Relaxed structures from a DFT study of P at the Σ9 (114)[1-10] symmetric tilt grain boundary in fcc Rh

They can include metastable forms and reference structures, such as a clean host or a free molecule. Learned potentials proposed many of the starting structures, and made any amorphous part.

A slab (1 P and 216 Rh atoms, net moment 4.2 μB), relaxed in r2SCAN with the first 32 atoms held:
217
Lattice="10.7498 0 0 5.3749 11.4019 0 0 0 37.09" pbc="T T F"
Rh 3.36 7.096 17.914
Rh 6.048 7.096 17.914
Rh 8.735 7.096 17.914
Rh 11.423 7.096 17.914
Rh 2.017 0.627 18.522
Rh 4.704 0.627 18.522
Rh 7.391 0.627 18.522
Rh 10.079 0.627 18.522
Rh 4.704 5.004 19.015
Rh 7.391 5.004 19.015
Rh 10.079 5.004 19.015
Rh 12.767 5.004 19.015
Rh 4.704 8.548 19.587
Rh 7.391 8.548 19.587
Rh 10.079 8.548 19.587
Rh 12.767 8.548 19.587
Rh 3.36 2.859 19.709
Rh 6.048 2.859 19.709
Rh 8.735 2.859 19.709
Rh 11.423 2.859 19.709
Rh 6.048 10.693 20.263
Rh 8.735 10.693 20.263
Rh 11.423 10.693 20.263
Rh 14.11 10.693 20.263
Rh 3.36 6.315 20.772
Rh 6.048 6.315 20.772
Rh 8.735 6.315 20.772
Rh 11.423 6.315 20.772
Rh 2.017 1.376 21.355
Rh 4.704 1.376 21.355
Rh 7.391 1.376 21.355
Rh 10.079 1.376 21.355
Rh 3.361 5.947 6.499
Rh 6.048 5.947 6.499
Rh 8.736 5.947 6.499
Rh 11.423 5.947 6.499
Rh 3.361 3.238 7.383
Rh 6.048 3.238 7.383
Rh 8.735 3.238 7.383
Rh 11.423 3.238 7.383
Rh 4.704 7.884 7.696
Rh 7.391 7.884 7.696
Rh 10.079 7.884 7.696
Rh 12.766 7.884 7.696
Rh 2.017 0.885 7.955
Rh 4.704 0.885 7.955
Rh 7.392 0.885 7.955
Rh 10.079 0.885 7.955
Rh 4.705 5.325 8.582
Rh 7.392 5.326 8.582
Rh 10.079 5.325 8.582
Rh 12.767 5.325 8.582
Rh 6.048 9.922 8.886
Rh 8.736 9.922 8.886
Rh 11.423 9.922 8.886
Rh 14.111 9.922 8.886
Rh 2.017 2.854 9.573
Rh 4.705 2.854 9.573
Rh 7.392 2.854 9.573
Rh 10.079 2.854 9.573
Rh 6.049 7.318 9.898
Rh 8.736 7.318 9.898
Rh 11.423 7.318 9.898
Rh 14.111 7.318 9.898
Rh 2.017 0.31 10.415
Rh 4.704 0.31 10.415
Rh 7.392 0.31 10.415
Rh 10.079 0.31 10.415
Rh 3.361 4.776 10.811
Rh 6.048 4.776 10.811
Rh 8.736 4.776 10.811
Rh 11.423 4.776 10.811
Rh 4.705 9.211 11.216
Rh 7.393 9.211 11.216
Rh 10.08 9.212 11.216
Rh 12.767 9.211 11.216
Rh 3.361 2.223 11.753
Rh 6.048 2.223 11.753
Rh 8.736 2.223 11.753
Rh 11.423 2.223 11.753
Rh 4.704 6.691 12.119
Rh 7.392 6.691 12.119
Rh 10.079 6.691 12.119
Rh 12.767 6.691 12.119
Rh 6.048 11.081 12.633
Rh 8.736 11.081 12.633
Rh 11.423 11.08 12.633
Rh 14.11 11.081 12.633
Rh 2.017 4.149 13.04
Rh 4.705 4.149 13.04
Rh 7.392 4.149 13.04
Rh 10.079 4.149 13.04
Rh 6.048 8.592 13.503
Rh 8.736 8.592 13.503
Rh 11.423 8.592 13.503
Rh 14.111 8.592 13.503
Rh 2.017 1.558 13.975
Rh 4.704 1.558 13.975
Rh 7.392 1.558 13.975
Rh 10.079 1.558 13.975
Rh 3.36 6.081 14.351
Rh 6.048 6.081 14.351
Rh 8.735 6.081 14.351
Rh 11.422 6.081 14.351
Rh 7.392 10.46 14.944
Rh 10.08 10.46 14.944
Rh 12.767 10.46 14.944
Rh 15.455 10.46 14.944
Rh 3.361 3.476 15.217
Rh 6.048 3.476 15.217
Rh 8.736 3.476 15.217
Rh 11.423 3.476 15.217
Rh 4.704 7.989 15.782
Rh 7.392 7.988 15.782
Rh 10.079 7.989 15.782
Rh 12.766 7.989 15.783
Rh 0.673 0.943 16.234
Rh 3.36 0.943 16.234
Rh 6.048 0.943 16.233
Rh 8.736 0.943 16.234
Rh 4.704 5.369 16.478
Rh 7.391 5.369 16.478
Rh 10.079 5.369 16.478
Rh 12.766 5.368 16.478
Rh 2.017 2.934 17.415
Rh 4.705 2.934 17.415
Rh 7.392 2.934 17.414
Rh 10.079 2.934 17.414
Rh 6.047 9.836 17.381
Rh 8.735 9.837 17.381
Rh 11.422 9.837 17.382
Rh 14.11 9.837 17.382
Rh 2.015 4.139 21.92
Rh 4.701 4.137 21.915
Rh 7.391 4.139 21.926
Rh 10.08 4.137 21.915
Rh 6.047 8.63 21.876
Rh 8.736 8.63 21.876
Rh 11.423 8.629 21.876
Rh 14.109 8.629 21.877
Rh 6.047 11.063 22.81
Rh 8.734 11.063 22.81
Rh 11.422 11.061 22.81
Rh 14.11 11.061 22.81
Rh 12.766 6.649 23.068
Rh 4.703 6.652 23.067
Rh 7.391 6.655 23.066
Rh 10.08 6.652 23.067
Rh 3.357 2.277 23.475
Rh 6.045 2.271 23.475
Rh 8.738 2.271 23.475
Rh 11.425 2.277 23.475
Rh 4.704 9.17 24.078
Rh 7.391 9.174 24.077
Rh 10.078 9.17 24.078
Rh 12.766 9.169 24.079
Rh 6.054 4.748 24.325
Rh 8.729 4.748 24.326
Rh 3.363 4.751 24.343
Rh 11.42 4.751 24.343
Rh 2.016 0.365 24.935
Rh 4.704 0.359 24.938
Rh 7.391 0.357 24.938
Rh 10.078 0.359 24.938
Rh 6.049 7.273 25.339
Rh 8.733 7.273 25.339
Rh 11.424 7.271 25.349
Rh 14.108 7.271 25.349
Rh 7.391 2.872 25.749
Rh 2.017 2.872 25.765
Rh 4.708 2.873 25.752
Rh 10.075 2.872 25.752
Rh 6.048 9.842 26.277
Rh 8.734 9.842 26.277
Rh 11.421 9.837 26.284
Rh 14.11 9.837 26.284
Rh 4.716 5.368 26.593
Rh 7.391 5.371 26.614
Rh 10.066 5.368 26.594
Rh 12.766 5.367 26.607
Rh 0.676 0.972 27.149
Rh 3.356 0.972 27.149
Rh 6.048 0.955 27.149
Rh 8.735 0.954 27.149
Rh 4.704 7.892 27.574
Rh 7.391 7.887 27.576
Rh 10.076 7.891 27.574
Rh 12.765 7.896 27.572
Rh 3.355 3.481 28.004
Rh 6.044 3.464 27.977
Rh 8.738 3.464 27.977
Rh 11.426 3.481 28.004
Rh 7.391 10.468 28.477
Rh 10.075 10.47 28.474
Rh 12.766 10.454 28.491
Rh 15.458 10.47 28.474
Rh 3.413 6.01 28.911
Rh 6.059 6.031 28.912
Rh 8.723 6.031 28.913
Rh 11.369 6.011 28.911
Rh 2.017 1.644 29.432
Rh 4.702 1.622 29.425
Rh 7.392 1.616 29.426
Rh 10.081 1.622 29.425
Rh 6.054 8.576 29.729
Rh 8.729 8.576 29.729
Rh 11.41 8.55 29.814
Rh 14.122 8.55 29.814
Rh 4.746 4.113 30.12
Rh 7.391 4.125 30.099
Rh 10.037 4.113 30.121
Rh 2.016 4.187 30.177
P 12.767 6.789 30.561
Rh 6.048 11.114 30.591
Rh 8.735 11.113 30.591
Rh 11.415 11.123 30.598
Rh 14.117 11.123 30.598

A slab (1 P and 216 Rh atoms, net moment 4.1 μB), relaxed in r2SCAN with the first 32 atoms held:
217
Lattice="10.7498 0 0 5.3749 11.4019 0 0 0 37.09" pbc="T T F"
Rh 3.36 7.096 17.914
Rh 6.048 7.096 17.914
Rh 8.735 7.096 17.914
Rh 11.423 7.096 17.914
Rh 2.017 0.627 18.522
Rh 4.704 0.627 18.522
Rh 7.391 0.627 18.522
Rh 10.079 0.627 18.522
Rh 4.704 5.004 19.015
Rh 7.391 5.004 19.015
Rh 10.079 5.004 19.015
Rh 12.767 5.004 19.015
Rh 4.704 8.548 19.587
Rh 7.391 8.548 19.587
Rh 10.079 8.548 19.587
Rh 12.767 8.548 19.587
Rh 3.36 2.859 19.709
Rh 6.048 2.859 19.709
Rh 8.735 2.859 19.709
Rh 11.423 2.859 19.709
Rh 6.048 10.693 20.263
Rh 8.735 10.693 20.263
Rh 11.423 10.693 20.263
Rh 14.11 10.693 20.263
Rh 3.36 6.315 20.772
Rh 6.048 6.315 20.772
Rh 8.735 6.315 20.772
Rh 11.423 6.315 20.772
Rh 2.017 1.376 21.355
Rh 4.704 1.376 21.355
Rh 7.391 1.376 21.355
Rh 10.079 1.376 21.355
Rh 3.361 5.947 6.499
Rh 6.048 5.947 6.499
Rh 8.736 5.947 6.499
Rh 11.423 5.947 6.499
Rh 3.36 3.239 7.383
Rh 6.048 3.239 7.383
Rh 8.735 3.239 7.383
Rh 11.422 3.239 7.383
Rh 4.704 7.884 7.696
Rh 7.391 7.884 7.696
Rh 10.079 7.884 7.696
Rh 12.766 7.884 7.696
Rh 2.016 0.887 7.954
Rh 4.703 0.887 7.954
Rh 7.391 0.887 7.954
Rh 10.078 0.887 7.954
Rh 4.705 5.325 8.582
Rh 7.392 5.325 8.582
Rh 10.079 5.325 8.582
Rh 12.767 5.325 8.582
Rh 6.048 9.921 8.886
Rh 8.736 9.921 8.886
Rh 11.423 9.921 8.886
Rh 14.111 9.921 8.886
Rh 2.017 2.855 9.573
Rh 4.704 2.855 9.573
Rh 7.392 2.855 9.573
Rh 10.079 2.855 9.573
Rh 6.049 7.319 9.898
Rh 8.736 7.319 9.898
Rh 11.423 7.319 9.898
Rh 14.111 7.319 9.898
Rh 2.017 0.31 10.415
Rh 4.705 0.31 10.415
Rh 7.392 0.31 10.415
Rh 10.079 0.31 10.415
Rh 3.361 4.776 10.81
Rh 6.048 4.776 10.811
Rh 8.736 4.776 10.811
Rh 11.423 4.776 10.811
Rh 4.705 9.212 11.216
Rh 7.393 9.212 11.216
Rh 10.08 9.212 11.216
Rh 12.767 9.212 11.216
Rh 3.361 2.223 11.752
Rh 6.048 2.223 11.752
Rh 8.736 2.223 11.752
Rh 11.423 2.223 11.752
Rh 4.704 6.691 12.119
Rh 7.392 6.691 12.119
Rh 10.079 6.691 12.119
Rh 12.767 6.691 12.119
Rh 6.048 11.081 12.632
Rh 8.736 11.081 12.632
Rh 11.423 11.081 12.632
Rh 14.11 11.081 12.632
Rh 2.017 4.149 13.04
Rh 4.705 4.149 13.04
Rh 7.392 4.149 13.04
Rh 10.079 4.149 13.04
Rh 6.048 8.592 13.503
Rh 8.736 8.592 13.503
Rh 11.423 8.592 13.503
Rh 14.111 8.592 13.503
Rh 2.017 1.558 13.975
Rh 4.704 1.558 13.975
Rh 7.392 1.558 13.975
Rh 10.079 1.558 13.975
Rh 3.36 6.081 14.351
Rh 6.047 6.081 14.351
Rh 8.735 6.081 14.351
Rh 11.422 6.081 14.351
Rh 7.392 10.46 14.943
Rh 10.08 10.46 14.944
Rh 12.767 10.46 14.944
Rh 15.455 10.46 14.944
Rh 3.361 3.476 15.217
Rh 6.048 3.476 15.217
Rh 8.736 3.476 15.217
Rh 11.423 3.476 15.217
Rh 4.704 7.988 15.782
Rh 7.391 7.989 15.782
Rh 10.079 7.988 15.782
Rh 12.766 7.988 15.782
Rh 0.673 0.943 16.234
Rh 3.361 0.943 16.233
Rh 6.048 0.944 16.233
Rh 8.736 0.944 16.233
Rh 4.704 5.369 16.478
Rh 7.391 5.369 16.478
Rh 10.079 5.369 16.479
Rh 12.766 5.369 16.478
Rh 2.017 2.935 17.415
Rh 4.704 2.935 17.415
Rh 7.392 2.935 17.415
Rh 10.08 2.934 17.415
Rh 6.047 9.837 17.381
Rh 8.734 9.837 17.382
Rh 11.422 9.837 17.381
Rh 14.109 9.837 17.381
Rh 2.016 4.141 21.917
Rh 4.703 4.137 21.917
Rh 7.39 4.137 21.913
Rh 10.078 4.137 21.918
Rh 6.048 8.629 21.876
Rh 8.735 8.629 21.875
Rh 11.422 8.628 21.878
Rh 14.111 8.628 21.878
Rh 6.046 11.062 22.808
Rh 8.736 11.062 22.808
Rh 11.423 11.061 22.809
Rh 14.109 11.061 22.809
Rh 4.701 6.648 23.067
Rh 7.391 6.649 23.07
Rh 10.081 6.648 23.067
Rh 12.766 6.647 23.067
Rh 3.361 2.279 23.473
Rh 6.048 2.276 23.474
Rh 8.734 2.276 23.473
Rh 11.422 2.279 23.473
Rh 4.702 9.172 24.08
Rh 7.391 9.175 24.078
Rh 10.081 9.172 24.08
Rh 12.766 9.17 24.08
Rh 6.048 4.749 24.346
Rh 8.736 4.749 24.346
Rh 3.36 4.754 24.349
Rh 11.423 4.754 24.349
Rh 2.016 0.364 24.933
Rh 4.705 0.362 24.936
Rh 7.392 0.359 24.936
Rh 10.078 0.362 24.936
Rh 6.052 7.267 25.328
Rh 8.731 7.266 25.328
Rh 11.422 7.272 25.345
Rh 14.11 7.272 25.345
Rh 2.016 2.871 25.749
Rh 4.706 2.872 25.752
Rh 7.392 2.872 25.755
Rh 10.077 2.872 25.752
Rh 6.048 9.843 26.271
Rh 8.735 9.843 26.272
Rh 11.425 9.841 26.287
Rh 14.107 9.841 26.288
Rh 4.706 5.375 26.623
Rh 7.391 5.374 26.623
Rh 10.076 5.375 26.623
Rh 12.766 5.372 26.631
Rh 0.672 0.958 27.147
Rh 3.362 0.958 27.147
Rh 6.052 0.951 27.159
Rh 8.731 0.951 27.16
Rh 4.708 7.891 27.554
Rh 7.391 7.889 27.565
Rh 10.073 7.89 27.553
Rh 12.765 7.885 27.579
Rh 3.357 3.471 27.976
Rh 6.047 3.464 27.985
Rh 8.735 3.464 27.985
Rh 11.425 3.471 27.975
Rh 7.392 10.457 28.481
Rh 10.074 10.461 28.482
Rh 12.766 10.454 28.482
Rh 15.459 10.462 28.482
Rh 3.363 6.031 28.913
Rh 6.044 6.04 28.915
Rh 8.739 6.04 28.914
Rh 11.42 6.03 28.912
Rh 2.017 1.626 29.424
Rh 4.694 1.645 29.404
Rh 7.392 1.627 29.433
Rh 10.09 1.645 29.404
Rh 6.058 8.562 29.721
Rh 8.725 8.562 29.721
Rh 11.396 8.523 29.799
Rh 14.138 8.523 29.799
Rh 2.016 4.137 30.101
Rh 4.705 4.15 30.103
Rh 7.392 4.147 30.1
Rh 10.078 4.15 30.104
Rh 6.052 11.124 30.588
Rh 8.732 11.124 30.587
Rh 11.394 11.11 30.652
Rh 14.138 11.11 30.651
P 12.766 9.431 31.387

A slab (1 P and 215 Rh atoms, net moment 4.3 μB), relaxed in r2SCAN with the first 32 atoms held:
216
Lattice="10.7498 0 0 5.3749 11.4019 0 0 0 37.09" pbc="T T F"
Rh 3.36 7.096 17.914
Rh 6.048 7.096 17.914
Rh 8.735 7.096 17.914
Rh 11.423 7.096 17.914
Rh 2.017 0.627 18.522
Rh 4.704 0.627 18.522
Rh 7.391 0.627 18.522
Rh 10.079 0.627 18.522
Rh 4.704 5.004 19.015
Rh 7.391 5.004 19.015
Rh 10.079 5.004 19.015
Rh 12.767 5.004 19.015
Rh 4.704 8.548 19.587
Rh 7.391 8.548 19.587
Rh 10.079 8.548 19.587
Rh 12.767 8.548 19.587
Rh 3.36 2.859 19.709
Rh 6.048 2.859 19.709
Rh 8.735 2.859 19.709
Rh 11.423 2.859 19.709
Rh 6.048 10.693 20.263
Rh 8.735 10.693 20.263
Rh 11.423 10.693 20.263
Rh 14.11 10.693 20.263
Rh 3.36 6.315 20.772
Rh 6.048 6.315 20.772
Rh 8.735 6.315 20.772
Rh 11.423 6.315 20.772
Rh 2.017 1.376 21.355
Rh 4.704 1.376 21.355
Rh 7.391 1.376 21.355
Rh 10.079 1.376 21.355
Rh 3.358 5.998 6.506
Rh 6.048 5.957 6.502
Rh 8.738 5.998 6.506
Rh 11.423 6.066 6.512
Rh 6.047 3.232 7.377
Rh 3.319 3.268 7.352
Rh 8.769 3.265 7.352
P 11.43 2.538 7.551
Rh 4.711 7.902 7.704
Rh 7.385 7.903 7.705
Rh 10.071 7.922 7.704
Rh 12.773 7.923 7.706
Rh 2.06 0.724 7.945
Rh 10.04 0.729 7.944
Rh 4.707 0.866 7.965
Rh 7.392 0.868 7.964
Rh 4.698 5.322 8.575
Rh 7.398 5.322 8.574
Rh 10.088 5.363 8.575
Rh 12.758 5.362 8.575
Rh 6.049 9.92 8.877
Rh 8.754 9.887 8.934
Rh 11.424 9.935 8.903
Rh 14.094 9.888 8.933
Rh 1.985 2.872 9.521
Rh 10.111 2.873 9.517
Rh 4.674 2.856 9.552
Rh 7.421 2.856 9.553
Rh 6.049 7.314 9.9
Rh 8.733 7.32 9.905
Rh 11.423 7.335 9.903
Rh 14.114 7.321 9.905
Rh 2.018 0.31 10.447
Rh 4.701 0.318 10.425
Rh 7.395 0.319 10.425
Rh 10.079 0.311 10.446
Rh 3.357 4.774 10.802
Rh 6.048 4.763 10.793
Rh 8.739 4.774 10.802
Rh 11.423 4.791 10.802
Rh 4.702 9.2 11.223
Rh 7.395 9.2 11.223
Rh 10.081 9.214 11.235
Rh 12.766 9.214 11.234
Rh 6.048 2.23 11.737
Rh 11.423 2.233 11.729
Rh 3.367 2.22 11.758
Rh 8.73 2.221 11.758
Rh 4.705 6.682 12.118
Rh 7.391 6.681 12.118
Rh 10.079 6.689 12.12
Rh 12.766 6.69 12.12
Rh 6.048 11.079 12.639
Rh 8.733 11.077 12.642
Rh 11.423 11.083 12.638
Rh 14.113 11.077 12.642
Rh 2.018 4.149 13.035
Rh 7.39 4.15 13.034
Rh 10.078 4.149 13.035
Rh 4.706 4.151 13.035
Rh 6.049 8.587 13.506
Rh 8.736 8.587 13.513
Rh 11.423 8.591 13.511
Rh 14.111 8.587 13.512
Rh 2.013 1.563 13.97
Rh 4.7 1.564 13.967
Rh 7.395 1.564 13.967
Rh 10.082 1.563 13.97
Rh 3.36 6.079 14.352
Rh 6.048 6.081 14.352
Rh 8.735 6.079 14.352
Rh 11.422 6.079 14.351
Rh 7.391 10.461 14.944
Rh 10.079 10.459 14.947
Rh 12.768 10.459 14.948
Rh 15.456 10.461 14.944
Rh 3.359 3.478 15.216
Rh 6.048 3.477 15.214
Rh 8.737 3.478 15.216
Rh 11.423 3.478 15.214
Rh 4.704 7.988 15.786
Rh 7.391 7.989 15.787
Rh 10.078 7.988 15.786
Rh 12.766 7.988 15.786
Rh 0.673 0.946 16.233
Rh 3.361 0.945 16.233
Rh 6.048 0.947 16.221
Rh 8.734 0.945 16.233
Rh 4.705 5.368 16.479
Rh 7.39 5.368 16.479
Rh 10.079 5.369 16.479
Rh 12.766 5.369 16.479
Rh 2.017 2.934 17.414
Rh 4.704 2.935 17.413
Rh 7.392 2.935 17.413
Rh 10.079 2.935 17.414
Rh 6.047 9.84 17.378
Rh 8.736 9.837 17.387
Rh 11.422 9.842 17.381
Rh 14.109 9.837 17.387
Rh 2.016 4.139 21.918
Rh 4.703 4.139 21.918
Rh 7.391 4.139 21.918
Rh 10.078 4.14 21.918
Rh 6.048 8.629 21.876
Rh 8.735 8.629 21.875
Rh 11.423 8.628 21.875
Rh 14.11 8.629 21.876
Rh 6.047 11.062 22.809
Rh 8.735 11.062 22.809
Rh 11.422 11.062 22.809
Rh 14.109 11.062 22.809
Rh 4.704 6.648 23.067
Rh 7.391 6.648 23.067
Rh 10.078 6.648 23.067
Rh 12.766 6.648 23.067
Rh 3.36 2.279 23.474
Rh 6.048 2.279 23.474
Rh 8.735 2.279 23.473
Rh 11.422 2.279 23.473
Rh 4.704 9.17 24.077
Rh 7.391 9.17 24.077
Rh 10.079 9.17 24.077
Rh 12.766 9.17 24.077
Rh 3.361 4.753 24.35
Rh 6.048 4.753 24.35
Rh 8.735 4.753 24.35
Rh 11.423 4.753 24.35
Rh 2.017 0.363 24.935
Rh 4.704 0.363 24.935
Rh 7.391 0.363 24.935
Rh 10.079 0.363 24.935
Rh 6.048 7.27 25.341
Rh 8.735 7.27 25.341
Rh 11.422 7.27 25.341
Rh 14.11 7.27 25.341
Rh 2.016 2.875 25.753
Rh 4.704 2.875 25.753
Rh 7.391 2.875 25.753
Rh 10.079 2.875 25.753
Rh 6.047 9.843 26.273
Rh 8.735 9.843 26.273
Rh 11.422 9.843 26.273
Rh 14.11 9.843 26.273
Rh 4.704 5.375 26.63
Rh 7.391 5.375 26.63
Rh 10.078 5.375 26.63
Rh 12.766 5.375 26.63
Rh 0.673 0.959 27.148
Rh 3.36 0.959 27.148
Rh 6.048 0.959 27.148
Rh 8.735 0.959 27.148
Rh 4.703 7.888 27.569
Rh 7.39 7.888 27.569
Rh 10.078 7.888 27.569
Rh 12.765 7.888 27.569
Rh 3.36 3.464 27.984
Rh 6.047 3.464 27.984
Rh 8.735 3.464 27.984
Rh 11.422 3.464 27.984
Rh 7.392 10.46 28.474
Rh 10.079 10.46 28.474
Rh 12.767 10.46 28.474
Rh 15.454 10.46 28.474
Rh 3.36 6.038 28.925
Rh 6.048 6.038 28.925
Rh 8.735 6.038 28.925
Rh 11.423 6.038 28.925
Rh 2.017 1.624 29.427
Rh 4.705 1.624 29.427
Rh 7.392 1.624 29.427
Rh 10.08 1.624 29.427
Rh 6.048 8.569 29.725
Rh 8.736 8.569 29.725
Rh 11.423 8.569 29.725
Rh 14.11 8.569 29.725
Rh 2.017 4.143 30.102
Rh 4.704 4.142 30.102
Rh 7.391 4.143 30.102
Rh 10.079 4.143 30.102
Rh 6.048 11.108 30.59
Rh 8.735 11.108 30.59
Rh 11.423 11.108 30.59
Rh 14.11 11.108 30.59

A slab (1 P and 215 Rh atoms, net moment 3.6 μB), relaxed in r2SCAN with the first 32 atoms held:
216
Lattice="10.7498 0 0 5.3749 11.4019 0 0 0 37.09" pbc="T T F"
Rh 3.36 7.096 17.914
Rh 6.048 7.096 17.914
Rh 8.735 7.096 17.914
Rh 11.423 7.096 17.914
Rh 2.017 0.627 18.522
Rh 4.704 0.627 18.522
Rh 7.391 0.627 18.522
Rh 10.079 0.627 18.522
Rh 4.704 5.004 19.015
Rh 7.391 5.004 19.015
Rh 10.079 5.004 19.015
Rh 12.767 5.004 19.015
Rh 4.704 8.548 19.587
Rh 7.391 8.548 19.587
Rh 10.079 8.548 19.587
Rh 12.767 8.548 19.587
Rh 3.36 2.859 19.709
Rh 6.048 2.859 19.709
Rh 8.735 2.859 19.709
Rh 11.423 2.859 19.709
Rh 6.048 10.693 20.263
Rh 8.735 10.693 20.263
Rh 11.423 10.693 20.263
Rh 14.11 10.693 20.263
Rh 3.36 6.315 20.772
Rh 6.048 6.315 20.772
Rh 8.735 6.315 20.772
Rh 11.423 6.315 20.772
Rh 2.017 1.376 21.355
Rh 4.704 1.376 21.355
Rh 7.391 1.376 21.355
Rh 10.079 1.376 21.355
Rh 8.583 5.486 6.412
Rh 6.061 5.938 6.503
Rh 3.454 5.975 6.471
Rh 10.807 6.766 6.744
Rh 8.732 3.079 7.364
Rh 11.413 3.147 7.396
Rh 6.046 3.227 7.39
Rh 3.352 3.255 7.388
Rh 7.485 7.831 7.649
Rh 4.726 7.912 7.698
Rh 12.906 7.947 7.688
Rh 10.078 0.839 7.962
Rh 2.022 0.875 7.966
Rh 4.7 0.911 7.966
Rh 7.374 0.869 7.962
P 9.952 8.265 8.077
Rh 12.714 5.336 8.46
Rh 10.063 5.233 8.57
Rh 4.682 5.333 8.587
Rh 7.383 5.327 8.616
Rh 6.074 9.905 8.908
Rh 11.427 9.932 8.864
Rh 8.709 10.016 8.87
Rh 14.128 9.963 8.879
Rh 10.075 2.826 9.58
Rh 2.015 2.87 9.566
Rh 4.702 2.868 9.583
Rh 7.385 2.851 9.584
Rh 11.415 7.312 9.816
Rh 6.087 7.32 9.886
Rh 8.763 7.3 9.867
Rh 14.107 7.303 9.893
Rh 2.011 0.329 10.441
Rh 4.705 0.323 10.428
Rh 7.392 0.308 10.432
Rh 10.088 0.297 10.426
Rh 3.348 4.784 10.802
Rh 6.043 4.782 10.812
Rh 8.73 4.771 10.821
Rh 11.421 4.784 10.788
Rh 4.713 9.194 11.21
Rh 7.395 9.21 11.234
Rh 10.089 9.214 11.238
Rh 12.774 9.198 11.208
Rh 3.356 2.23 11.757
Rh 6.046 2.225 11.759
Rh 8.735 2.215 11.757
Rh 11.421 2.224 11.753
Rh 4.706 6.692 12.109
Rh 7.383 6.686 12.146
Rh 10.084 6.696 12.109
Rh 12.77 6.689 12.125
Rh 6.045 11.076 12.642
Rh 8.736 11.08 12.638
Rh 11.424 11.079 12.635
Rh 14.11 11.073 12.636
Rh 2.008 4.149 13.033
Rh 7.395 4.149 13.041
Rh 10.081 4.149 13.03
Rh 4.691 4.153 13.03
Rh 6.048 8.589 13.509
Rh 8.738 8.59 13.502
Rh 11.428 8.588 13.503
Rh 14.115 8.59 13.5
Rh 2.016 1.557 13.977
Rh 4.703 1.558 13.978
Rh 7.39 1.556 13.979
Rh 10.078 1.554 13.978
Rh 3.357 6.08 14.343
Rh 8.741 6.083 14.349
Rh 6.045 6.077 14.353
Rh 11.422 6.08 14.35
Rh 10.08 10.459 14.946
Rh 12.767 10.458 14.947
Rh 15.453 10.459 14.949
Rh 7.392 10.459 14.95
Rh 3.358 3.474 15.217
Rh 6.045 3.478 15.211
Rh 8.737 3.479 15.214
Rh 11.422 3.476 15.215
Rh 4.703 7.989 15.783
Rh 7.394 7.989 15.785
Rh 10.081 7.988 15.784
Rh 12.765 7.988 15.783
Rh 0.673 0.944 16.235
Rh 3.36 0.942 16.236
Rh 6.047 0.945 16.234
Rh 8.734 0.945 16.235
Rh 4.702 5.373 16.469
Rh 7.392 5.369 16.476
Rh 10.08 5.367 16.479
Rh 12.765 5.369 16.477
Rh 2.017 2.935 17.415
Rh 4.705 2.937 17.414
Rh 7.392 2.936 17.415
Rh 10.079 2.935 17.414
Rh 6.047 9.837 17.386
Rh 8.735 9.837 17.384
Rh 11.422 9.838 17.386
Rh 14.109 9.836 17.381
Rh 2.016 4.138 21.918
Rh 4.703 4.139 21.918
Rh 7.39 4.139 21.919
Rh 10.078 4.138 21.916
Rh 6.048 8.629 21.876
Rh 8.735 8.629 21.875
Rh 11.422 8.628 21.876
Rh 14.11 8.628 21.876
Rh 6.047 11.061 22.809
Rh 8.735 11.061 22.809
Rh 11.422 11.061 22.809
Rh 14.109 11.062 22.809
Rh 4.704 6.648 23.067
Rh 7.391 6.648 23.067
Rh 10.079 6.647 23.067
Rh 12.766 6.648 23.067
Rh 3.36 2.278 23.474
Rh 6.048 2.279 23.474
Rh 8.735 2.279 23.474
Rh 11.422 2.279 23.474
Rh 4.704 9.17 24.077
Rh 7.391 9.169 24.077
Rh 10.079 9.169 24.077
Rh 12.766 9.169 24.077
Rh 3.36 4.753 24.35
Rh 6.048 4.753 24.35
Rh 8.735 4.753 24.35
Rh 11.423 4.753 24.351
Rh 2.016 0.363 24.935
Rh 4.704 0.362 24.935
Rh 7.391 0.363 24.935
Rh 10.079 0.363 24.935
Rh 6.048 7.27 25.341
Rh 8.735 7.27 25.34
Rh 11.422 7.27 25.34
Rh 14.11 7.27 25.34
Rh 2.016 2.875 25.753
Rh 4.704 2.875 25.753
Rh 7.391 2.875 25.753
Rh 10.079 2.875 25.753
Rh 6.047 9.843 26.273
Rh 8.735 9.842 26.273
Rh 11.422 9.843 26.273
Rh 14.11 9.843 26.273
Rh 4.703 5.375 26.63
Rh 7.391 5.375 26.63
Rh 10.078 5.375 26.63
Rh 12.766 5.375 26.63
Rh 0.673 0.959 27.148
Rh 3.36 0.959 27.148
Rh 6.048 0.959 27.148
Rh 8.735 0.959 27.148
Rh 4.703 7.888 27.569
Rh 7.39 7.888 27.569
Rh 10.078 7.888 27.569
Rh 12.765 7.888 27.569
Rh 3.36 3.464 27.984
Rh 6.047 3.464 27.984
Rh 8.735 3.464 27.984
Rh 11.422 3.464 27.984
Rh 7.392 10.46 28.474
Rh 10.079 10.46 28.474
Rh 12.766 10.46 28.474
Rh 15.454 10.46 28.474
Rh 3.36 6.037 28.925
Rh 6.048 6.038 28.925
Rh 8.735 6.038 28.925
Rh 11.423 6.038 28.925
Rh 2.017 1.623 29.427
Rh 4.705 1.623 29.427
Rh 7.392 1.623 29.427
Rh 10.079 1.623 29.427
Rh 6.048 8.568 29.725
Rh 8.736 8.568 29.725
Rh 11.423 8.568 29.725
Rh 14.11 8.568 29.725
Rh 2.016 4.142 30.102
Rh 4.704 4.142 30.102
Rh 7.391 4.142 30.102
Rh 10.079 4.142 30.102
Rh 6.048 11.108 30.59
Rh 8.735 11.108 30.59
Rh 11.423 11.108 30.59
Rh 14.11 11.108 30.59
